Relaxed structures: NiGa with Au on 4 of 10 Ni sites and Sn on 2 of 10 Ga sites

The cell and atoms relaxed within their starting symmetry. The learned potential PET-MAD chose the sites of any additives.

The crystal (Au4Ga8Ni6Sn2), relaxed in r2SCAN:
20
Lattice="7.105 0.7008 -0.5682 -2.1664 6.4672 -0.2116 -2.062 -1.2726 6.7284" pbc="T T T"
Au 6.904 1.248 -0.564
Ga 4.261 4.98 -0.351
Ni 2.504 0.857 0.675
Ga -0.258 5.011 0.907
Ga 2.242 5.86 1.001
Ni -1.201 2.849 1.23
Ga 3.93 2.491 1.833
Ni 1.581 3.37 1.752
Ni 4.135 4.821 2.148
Ga 0.465 1.282 2.37
Au 5.597 0.906 3.075
Au 2.656 0.334 3.328
Ga -0.385 3.769 3.266
Ga 2.228 4.763 3.636
Ni 1.375 2.567 4.34
Au 4.067 2.906 4.565
Sn -2.08 5.004 4.95
Ni 0.484 5.002 5.255
Ga 2.39 0.886 5.895
Sn -0.44 1.736 5.959
